Relaxed crystal structures

Ag3PtSbTe4 (P63/mmc), relaxed in r2SCAN+rVV10:
{"group": "P6_3/mmc", "cell": {"a": 4.374, "c": 28.373}, "sites": [["Ag", "2a", 0, 0, 0], ["Ag", "4f", "1/3", "2/3", 0.1099], ["Pt", "2b", 0, 0, 0.25], ["Sb", "2c", "1/3", "2/3", 0.25], ["Te", "4e", 0, 0, 0.1571], ["Te", "4f", "1/3", "2/3", 0.5535]]}

Ag3PtSbTe4 (Pca21), relaxed in r2SCAN+rVV10:
{"group": "Pca2_1", "cell": {"a": 6.523, "b": 21.442, "c": 6.627}, "sites": [["Pt", "4a", 0.4976, 0.0731, 0], ["Sb", "4a", 0.3788, 0.0403, 0.3767], ["Te", "4a", 0.6326, 0.1137, 0.6348], ["Te", "4a", 0.1253, 0.1953, 0.5999], ["Te", "4a", 0.9129, 0.2835, 0.3712], ["Te", "4a", 0.0757, 0.4063, 0.9128], ["Ag", "4a", -0.0206, 0.2407, 0.9755], ["Ag", "4a", 0.6981, 0.3925, 0.1009], ["Ag", "4a", 0.4007, 0.4917, 0.0998]]}

Ag3PtSbTe4 (P-3m1), relaxed in r2SCAN+rVV10:
{"group": "P-3m1", "cell": {"a": 4.246, "c": 87.423}, "sites": [["Te", "1a", 0, 0, 0], ["Sb", "2d", "1/3", "2/3", 0.0227], ["Te", "2d", "2/3", "1/3", 0.0424], ["Sb", "2c", 0, 0, 0.0731], ["Sb", "2d", "1/3", "2/3", 0.0907], ["Te", "2d", "2/3", "1/3", 0.1183], ["Pt", "2c", 0, 0, 0.1328], ["Te", "2d", "1/3", "2/3", 0.1474], ["Te", "2d", "2/3", "1/3", 0.1752], ["Pt", "2c", 0, 0, 0.1897], ["Te", "2d", "1/3", "2/3", 0.2043], ["Te", "2d", "2/3", "1/3", 0.2319], ["Pt", "2c", 0, 0, 0.246], ["Te", "2d", "1/3", "2/3", 0.2618], ["Ag", "2d", "2/3", "1/3", 0.2826], ["Te", "2c", 0, 0, 0.2999], ["Ag", "2d", "1/3", "2/3", 0.3161], ["Ag", "2c", 0, 0, 0.3324], ["Te", "2d", "1/3", "2/3", 0.3499], ["Ag", "2c", 0, 0, 0.3663], ["Ag", "2d", "1/3", "2/3", 0.3828], ["Te", "2c", 0, 0, 0.3999], ["Ag", "2d", "1/3", "2/3", 0.4166], ["Ag", "2c", 0, 0, 0.433], ["Te", "2d", "1/3", "2/3", 0.45], ["Ag", "2c", 0, 0, 0.4667], ["Ag", "2d", "1/3", "2/3", 0.4833], ["Te", "1b", 0, 0, 0.5]]}

Ag3PtSbTe4 (Pc), relaxed in r2SCAN+rVV10:
{"group": "Pc", "cell": {"a": 10.248, "b": 6.723, "c": 6.7, "beta": 101.27}, "sites": [["Pt", "2a", 0, 0.7631, 0], ["Te", "2a", 0.0674, 0.3844, 0.8905], ["Sb", "2a", 0.9181, 0.1272, 0.1051], ["Te", "2a", 0.2475, 0.1318, 0.468], ["Te", "2a", 0.4371, 0.3382, 0.7568], ["Te", "2a", 0.7451, 0.3073, 0.5358], ["Ag", "2a", 0.325, 0.2661, 0.1061], ["Ag", "2a", 0.6471, 0.0522, 0.8267], ["Ag", "2a", 0.6143, 0.6723, 0.6374]]}

Ag3PtSbTe4 (Pca21), relaxed in r2SCAN+rVV10:
{"group": "Pca2_1", "cell": {"a": 6.603, "b": 40.961, "c": 6.685}, "sites": [["Pt", "4a", 0.5058, 0.0419, 0], ["Te", "4a", 0.3679, 0.0195, 0.3686], ["Sb", "4a", 0.6219, 0.0595, 0.6243], ["Pt", "4a", 0.0033, 0.1178, -0.0055], ["Sb", "4a", 0.122, 0.1007, 0.6194], ["Te", "4a", 0.8673, 0.1386, 0.3603], ["Te", "4a", 0.3794, 0.1813, 0.3947], ["Te", "4a", 0.5999, 0.2249, 0.6227], ["Ag", "4a", 0.5007, 0.2072, 0.0185], ["Te", "4a", 0.4209, 0.2803, 0.1081], ["Ag", "4a", 0.807, 0.2855, 0.923], ["Ag", "4a", 0.4377, 0.3123, 0.746], ["Te", "4a", 0.6377, 0.356, 0.4965], ["Te", "4a", 0.3842, 0.3914, 0.7528], ["Ag", "4a", 0.4478, 0.3561, 0.1168], ["Te", "4a", 0.5815, 0.4527, 0.2531], ["Ag", "4a", 0.2092, 0.453, 0.0541], ["Ag", "4a", 0.5552, 0.4877, 0.8886]]}

PtSbTe (P213), no spin, relaxed in r2SCAN+rVV10:
{"group": "P2_13", "cell": {"a": 6.573}, "sites": [["Pt", "4a", 0.0055, 0.0055, 0.0055], ["Sb", "4a", 0.6276, 0.6276, 0.6276], ["Te", "4a", 0.3735, 0.3735, 0.3735]]}

Ag3PtSbTe4 (Pbca), relaxed in r2SCAN+rVV10:
{"group": "Pbca", "cell": {"a": 6.545, "b": 6.551, "c": 42.071}, "sites": [["Pt", "8c", 0.5049, 0.4053, 0.2874], ["Sb", "8c", 0.3706, 0.7787, 0.2702], ["Te", "8c", 0.6202, 1.0337, 0.308], ["Te", "8c", 0.0775, 1.0165, 0.3513], ["Ag", "8c", 0.7979, 0.3354, 0.3712], ["Ag", "8c", 0.4091, 0.1828, 0.3914], ["Te", "8c", 0.0108, 0.3483, 0.4283], ["Ag", "8c", 0.1367, 0.7257, 0.4604], ["Te", "8c", 0.7846, 0.9325, 0.4809]]}

Ag3PtSbTe4 (P21), relaxed in r2SCAN+rVV10:
{"group": "P2_1", "cell": {"a": 6.615, "b": 6.655, "c": 20.26, "beta": 90.22}, "sites": [["Ag", "2a", 0.0008, 0, 0.2616], ["Ag", "2a", 0.0269, 0.5015, 0.4227], ["Ag", "2a", 0.2607, 0.7375, 0.5129], ["Ag", "2a", 0.2987, 0.2262, 0.5206], ["Ag", "2a", 0.4372, 0.0117, 0.4095], ["Ag", "2a", 0.4924, 0.9973, 0.7428], ["Pt", "2a", 0.0034, 0.5211, 0.0771], ["Pt", "2a", 0.4993, 0.021, 0.0768], ["Sb", "2a", 0.1232, 0.8976, 0.0423], ["Sb", "2a", 0.3779, 0.3979, 0.0425], ["Te", "2a", 0.0094, 0.953, 0.4171], ["Te", "2a", 0.0947, 0.8956, 0.706], ["Te", "2a", 0.1243, 0.6266, 0.2058], ["Te", "2a", 0.1311, 0.6555, 0.8804], ["Te", "2a", 0.3642, 0.1558, 0.8809], ["Te", "2a", 0.377, 0.1251, 0.2037], ["Te", "2a", 0.4, 0.3935, 0.7088], ["Te", "2a", 0.4551, 0.4488, 0.4072]]}

Ag3PtSbTe4 (P21), no spin, relaxed in r2SCAN+rVV10:
{"group": "P2_1", "cell": {"a": 6.569, "b": 6.647, "c": 20.638, "beta": 91.37}, "sites": [["Pt", "2a", 0.5039, 0, 0.0757], ["Pt", "2a", 0.0077, 0.4998, 0.0757], ["Sb", "2a", 0.3812, 0.3767, 0.0419], ["Sb", "2a", 0.1249, 0.877, 0.0419], ["Te", "2a", 0.6422, 0.6351, 0.1173], ["Te", "2a", 0.8766, 0.1347, 0.1182], ["Te", "2a", 0.1374, 0.6011, 0.2023], ["Te", "2a", 0.3901, 0.0993, 0.2019], ["Te", "2a", 0.9282, 0.3676, 0.2898], ["Te", "2a", 0.608, 0.875, 0.2931], ["Te", "2a", 0.1066, 0.8981, 0.4105], ["Te", "2a", 0.4502, 0.3883, 0.4024], ["Ag", "2a", 1.0082, 0.9686, 0.2569], ["Ag", "2a", 0.5329, 0.4797, 0.249], ["Ag", "2a", 0.7371, 0.0889, 0.422], ["Ag", "2a", 0.8307, 0.5823, 0.4046], ["Ag", "2a", 0.5152, 0.2485, 0.5291], ["Ag", "2a", 0.9015, 0.789, 0.5236]]}

Ag3PtSbTe4 (Pbca), relaxed in r2SCAN+rVV10:
{"group": "Pbca", "cell": {"a": 6.62, "b": 6.665, "c": 40.365}, "sites": [["Ag", "8c", 0.0026, 0.2126, 0.1198], ["Ag", "8c", 0.0417, 0.2082, 0.4589], ["Ag", "8c", 0.2162, 0.0031, 0.0069], ["Pt", "8c", 0.0023, 0.1896, 0.2885], ["Sb", "8c", 0.1227, 0.6869, 0.7712], ["Te", "8c", 0.0269, 0.726, 0.9561], ["Te", "8c", 0.0973, 0.6825, 0.6034], ["Te", "8c", 0.1236, 0.0851, 0.3527], ["Te", "8c", 0.1337, 0.0547, 0.1903]]}

Ag3PtSbTe4 (P21/c), relaxed in r2SCAN+rVV10:
{"group": "P2_1/c", "cell": {"a": 19.999, "b": 6.642, "c": 6.777, "beta": 90.52}, "sites": [["Pt", "4e", 0.08, 0.0028, 0.8195], ["Sb", "4e", 0.0457, 0.1289, 0.1846], ["Te", "4e", 0.1171, 0.8677, 0.4533], ["Te", "4e", 0.2101, 0.1229, 0.9074], ["Te", "4e", 0.2947, 0.897, 0.6764], ["Ag", "4e", 0.2611, 0.5014, 0.7846], ["Ag", "4e", 0.4191, 0.0416, 0.7931], ["Te", "4e", 0.4134, 0.0304, 0.2213], ["Ag", "4e", 0.4851, 0.7128, 0.9966]]}

Ag3PtSbTe4 (P21/c), no spin, relaxed in r2SCAN+rVV10:
{"group": "P2_1/c", "cell": {"a": 19.771, "b": 6.752, "c": 6.751, "beta": 90.37}, "sites": [["Pt", "4e", 0.0822, -0.0165, 0.8251], ["Te", "4e", 0.0471, 0.1288, 0.1972], ["Sb", "4e", 0.1237, 0.8671, 0.4624], ["Te", "4e", 0.2097, 0.116, 0.9139], ["Te", "4e", 0.297, 0.9032, 0.6781], ["Ag", "4e", 0.2564, 0.5122, 0.7906], ["Ag", "4e", 0.4224, 0.049, 0.795], ["Te", "4e", 0.4122, 0.0316, 0.2207], ["Ag", "4e", 0.4819, 0.7106, 0.9964]]}
